Relaxed structures from a DFT study of C2H2 adsorbed on Mo/Si-terminated tetragonal MoSi2(110)

They can include metastable forms and reference structures, such as a clean host or a free molecule. Learned potentials proposed many of the starting structures, and made any amorphous part.

A slab (C2H2Mo28Si56), relaxed in rev-vdW-DF2 with the first 42 atoms held:
88
Lattice="12.0174 0 0 -6.0044 10.4182 0 0 0 22.5" pbc="T T F"
Si 10.746 0.245 6
Mo 8.155 0.744 6
Si 5.564 1.243 6
Si 3.021 1.733 6
Mo 0.43 2.232 6
Si 9.857 2.732 6
Si 7.314 3.222 6
Mo 4.723 3.721 6
Si 2.132 4.22 6
Si -0.411 4.71 6
Mo -3.002 5.209 6
Si 6.424 5.708 6
Si 3.881 6.198 6
Mo 1.29 6.697 6
Si -1.301 7.197 6
Si -3.844 7.686 6
Mo 5.583 8.186 6
Si 2.992 8.685 6
Si 0.449 9.175 6
Mo -2.142 9.674 6
Si -4.733 10.173 6
Mo 0 0 8.274
Si 9.426 0.499 8.274
Si 6.884 0.989 8.274
Mo 4.293 1.488 8.274
Si 1.702 1.988 8.274
Si -0.841 2.477 8.274
Mo 8.585 2.977 8.274
Si 5.994 3.476 8.274
Si 3.451 3.966 8.274
Mo 0.86 4.465 8.274
Si -1.731 4.964 8.274
Si 7.744 5.454 8.274
Mo 5.153 5.953 8.274
Si 2.562 6.452 8.274
Si 0.019 6.942 8.274
Mo -2.572 7.441 8.274
Si 6.854 7.941 8.274
Si 4.312 8.431 8.274
Mo 1.721 8.93 8.274
Si -0.871 9.429 8.274
Si -3.413 9.919 8.274
Mo 8.158 0.743 10.516
Mo 4.731 3.724 10.499
Mo -3.009 5.218 10.501
Mo 1.289 6.702 10.518
Mo 5.581 8.175 10.498
Mo -2.141 9.675 10.512
Si 10.742 0.24 10.574
Si 5.574 1.24 10.554
Si 3.025 1.745 10.57
Mo 0.434 2.253 10.629
Si 9.86 2.745 10.573
Si 7.308 3.224 10.555
Si 2.137 4.225 10.587
Si -0.415 4.719 10.584
Si 6.427 5.708 10.552
Si 3.878 6.197 10.559
Si -1.3 7.199 10.566
Si -3.846 7.691 10.557
Si 2.995 8.686 10.563
Si 0.45 9.178 10.567
Si -4.731 10.166 10.572
Mo 4.319 1.492 12.694
Mo 8.567 3.002 12.696
Mo 5.156 5.943 12.699
Mo -2.577 7.447 12.714
Mo 1.72 8.92 12.719
Mo 5.996 10.328 12.707
Si 9.386 0.472 12.839
Si 6.909 0.992 12.818
Si 5.977 3.478 12.811
Si 3.499 3.956 12.804
Mo 0.869 4.53 12.793
Si -1.776 4.973 12.799
Si 7.757 5.459 12.794
Si 2.555 6.447 12.81
Si 0.025 6.946 12.814
Si 6.825 7.909 12.793
Si 4.33 8.396 12.793
Si -0.891 9.433 12.809
Si -3.388 9.889 12.826
Si 1.798 1.841 12.952
Si -0.988 2.366 12.958
C 1.285 2.94 14.387
C -0.101 3.207 14.386
H 1.962 3.179 15.216
H -0.64 3.685 15.213

A slab (C2H2Mo28Si56), relaxed in rev-vdW-DF2 with the first 42 atoms held:
88
Lattice="12.0174 0 0 -6.0044 10.4182 0 0 0 22.5" pbc="T T F"
Si 10.746 0.245 6
Mo 8.155 0.744 6
Si 5.564 1.243 6
Si 3.021 1.733 6
Mo 0.43 2.232 6
Si 9.857 2.732 6
Si 7.314 3.222 6
Mo 4.723 3.721 6
Si 2.132 4.22 6
Si -0.411 4.71 6
Mo -3.002 5.209 6
Si 6.424 5.708 6
Si 3.881 6.198 6
Mo 1.29 6.697 6
Si -1.301 7.197 6
Si -3.844 7.686 6
Mo 5.583 8.186 6
Si 2.992 8.685 6
Si 0.449 9.175 6
Mo -2.142 9.674 6
Si -4.733 10.173 6
Mo 0 0 8.274
Si 9.426 0.499 8.274
Si 6.884 0.989 8.274
Mo 4.293 1.488 8.274
Si 1.702 1.988 8.274
Si -0.841 2.477 8.274
Mo 8.585 2.977 8.274
Si 5.994 3.476 8.274
Si 3.451 3.966 8.274
Mo 0.86 4.465 8.274
Si -1.731 4.964 8.274
Si 7.744 5.454 8.274
Mo 5.153 5.953 8.274
Si 2.562 6.452 8.274
Si 0.019 6.942 8.274
Mo -2.572 7.441 8.274
Si 6.854 7.941 8.274
Si 4.312 8.431 8.274
Mo 1.721 8.93 8.274
Si -0.871 9.429 8.274
Si -3.413 9.919 8.274
Mo 8.154 0.749 10.518
Mo 0.428 2.221 10.498
Mo 4.723 3.721 10.512
Mo -2.999 5.208 10.516
Mo 5.591 8.188 10.499
Mo -2.149 9.683 10.501
Si 10.742 0.243 10.559
Si 5.564 1.245 10.566
Si 3.018 1.737 10.557
Si 9.86 2.732 10.563
Si 7.314 3.225 10.567
Si 2.133 4.213 10.573
Si -0.415 4.705 10.574
Si 6.434 5.705 10.553
Si 3.885 6.21 10.569
Mo 1.294 6.718 10.63
Si -1.298 7.21 10.573
Si -3.85 7.688 10.555
Si 2.997 8.691 10.587
Si 0.445 9.184 10.584
Si -4.731 10.173 10.553
Mo 4.287 1.494 12.714
Mo 8.584 2.966 12.719
Mo 0.843 4.374 12.708
Mo 5.18 5.957 12.693
Mo -2.592 7.466 12.695
Mo 6.015 10.408 12.699
Si 9.419 0.494 12.81
Si 6.889 0.992 12.814
Si 1.672 1.955 12.793
Si -0.824 2.442 12.793
Si 5.973 3.479 12.809
Si 3.477 3.935 12.827
Si -1.772 4.936 12.839
Si 7.769 5.456 12.818
Si 6.836 7.942 12.811
Si 4.359 8.42 12.804
Mo 1.729 8.995 12.793
Si -0.917 9.437 12.799
Si -3.401 9.923 12.794
Si 2.66 6.307 12.95
Si -0.129 6.833 12.956
C 2.144 7.401 14.388
C 0.759 7.668 14.386
H 2.819 7.638 15.219
H 0.22 8.143 15.216

A slab (C2H2Mo28Si56), relaxed in rev-vdW-DF2 with the first 42 atoms held:
88
Lattice="12.0174 0 0 -6.0044 10.4182 0 0 0 22.5" pbc="T T F"
Si 10.746 0.245 6
Mo 8.155 0.744 6
Si 5.564 1.243 6
Si 3.021 1.733 6
Mo 0.43 2.232 6
Si 9.857 2.732 6
Si 7.314 3.222 6
Mo 4.723 3.721 6
Si 2.132 4.22 6
Si -0.411 4.71 6
Mo -3.002 5.209 6
Si 6.424 5.708 6
Si 3.881 6.198 6
Mo 1.29 6.697 6
Si -1.301 7.197 6
Si -3.844 7.686 6
Mo 5.583 8.186 6
Si 2.992 8.685 6
Si 0.449 9.175 6
Mo -2.142 9.674 6
Si -4.733 10.173 6
Mo 0 0 8.274
Si 9.426 0.499 8.274
Si 6.884 0.989 8.274
Mo 4.293 1.488 8.274
Si 1.702 1.988 8.274
Si -0.841 2.477 8.274
Mo 8.585 2.977 8.274
Si 5.994 3.476 8.274
Si 3.451 3.966 8.274
Mo 0.86 4.465 8.274
Si -1.731 4.964 8.274
Si 7.744 5.454 8.274
Mo 5.153 5.953 8.274
Si 2.562 6.452 8.274
Si 0.019 6.942 8.274
Mo -2.572 7.441 8.274
Si 6.854 7.941 8.274
Si 4.312 8.431 8.274
Mo 1.721 8.93 8.274
Si -0.871 9.429 8.274
Si -3.413 9.919 8.274
Mo 8.157 0.749 10.524
Mo 0.43 2.233 10.517
Mo 4.723 3.73 10.503
Mo 9.015 5.2 10.503
Mo 1.291 6.698 10.517
Mo 5.581 8.182 10.524
Si 0.465 9.172 10.535
Si -4.748 10.177 10.535
Si 10.743 0.245 10.574
Si 5.564 1.252 10.573
Si 3.024 1.742 10.573
Si 9.86 2.732 10.57
Si 7.313 3.226 10.563
Si 2.135 4.221 10.56
Si -0.414 4.71 10.56
Si 6.425 5.705 10.563
Si 3.878 6.199 10.57
Si -1.303 7.189 10.573
Si -3.843 7.679 10.573
Si 2.996 8.686 10.574
Mo -2.142 9.674 10.578
Mo 8.59 3.002 12.712
Mo 0.861 4.466 12.703
Mo 5.149 5.929 12.712
Mo 1.713 8.937 12.717
Mo -5.995 10.413 12.717
Si 6.95 1.01 12.844
Mo 4.288 1.468 12.754
Si 1.644 2.014 12.835
Si -0.817 2.477 12.842
Si 5.967 3.465 12.801
Si 3.471 3.952 12.8
Si -1.749 4.979 12.801
Si 7.772 5.466 12.801
Si 2.539 6.455 12.842
Si 0.077 6.917 12.835
Mo -2.567 7.463 12.754
Si 6.789 7.921 12.844
Si -0.753 9.412 12.828
Si -3.53 9.938 12.826
Si 9.402 0.51 12.854
Si 4.337 8.421 12.854
C -2.277 8.972 14.288
C -2.004 10.376 14.288
H 4.098 0.458 15.267
H -2.369 8.471 15.267

A slab (C2H2Mo28Si56), relaxed in rev-vdW-DF2 with the first 42 atoms held:
88
Lattice="12.0174 0 0 -6.0044 10.4182 0 0 0 22.5" pbc="T T F"
Si 10.746 0.245 6
Mo 8.155 0.744 6
Si 5.564 1.243 6
Si 3.021 1.733 6
Mo 0.43 2.232 6
Si 9.857 2.732 6
Si 7.314 3.222 6
Mo 4.723 3.721 6
Si 2.132 4.22 6
Si -0.411 4.71 6
Mo -3.002 5.209 6
Si 6.424 5.708 6
Si 3.881 6.198 6
Mo 1.29 6.697 6
Si -1.301 7.197 6
Si -3.844 7.686 6
Mo 5.583 8.186 6
Si 2.992 8.685 6
Si 0.449 9.175 6
Mo -2.142 9.674 6
Si -4.733 10.173 6
Mo 0 0 8.274
Si 9.426 0.499 8.274
Si 6.884 0.989 8.274
Mo 4.293 1.488 8.274
Si 1.702 1.988 8.274
Si -0.841 2.477 8.274
Mo 8.585 2.977 8.274
Si 5.994 3.476 8.274
Si 3.451 3.966 8.274
Mo 0.86 4.465 8.274
Si -1.731 4.964 8.274
Si 7.744 5.454 8.274
Mo 5.153 5.953 8.274
Si 2.562 6.452 8.274
Si 0.019 6.942 8.274
Mo -2.572 7.441 8.274
Si 6.854 7.941 8.274
Si 4.312 8.431 8.274
Mo 1.721 8.93 8.274
Si -0.871 9.429 8.274
Si -3.413 9.919 8.274
Mo 8.159 0.752 10.509
Mo 0.426 2.226 10.51
Mo 4.739 3.712 10.517
Si -0.406 4.703 10.541
Mo -2.999 5.213 10.511
Mo 1.287 6.692 10.544
Mo 5.584 8.189 10.512
Mo -2.143 9.671 10.502
Si 10.743 0.243 10.56
Si 5.566 1.239 10.564
Si 3.024 1.746 10.562
Si 9.865 2.733 10.566
Si 7.316 3.225 10.562
Si 6.428 5.708 10.554
Si 3.867 6.177 10.591
Si -1.296 7.198 10.565
Si -3.847 7.686 10.563
Si 2.994 8.678 10.579
Si 0.449 9.182 10.56
Si -4.73 10.17 10.557
Si 2.146 4.223 10.665
Mo 4.285 1.475 12.711
Mo 8.609 2.987 12.714
Mo 5.164 5.949 12.693
Mo -2.569 7.444 12.715
Mo 1.707 8.967 12.716
Mo 6.016 10.409 12.707
Si 9.404 0.506 12.803
Si 6.905 1.015 12.806
Si 1.701 1.976 12.793
Si -0.814 2.454 12.817
Si 6.005 3.483 12.826
Mo 0.844 4.432 12.81
Si -1.725 4.968 12.791
Si 7.774 5.464 12.819
Si 0.014 6.963 12.803
Si 6.827 7.921 12.812
Si 4.353 8.441 12.837
Si -0.89 9.444 12.795
Si -3.396 9.914 12.789
Si 2.643 6.612 13.063
Si 3.624 3.902 13.229
C 1.878 5.629 14.493
C 2.324 4.292 14.55
H 1.295 6.103 15.29
H 2.097 3.606 15.375
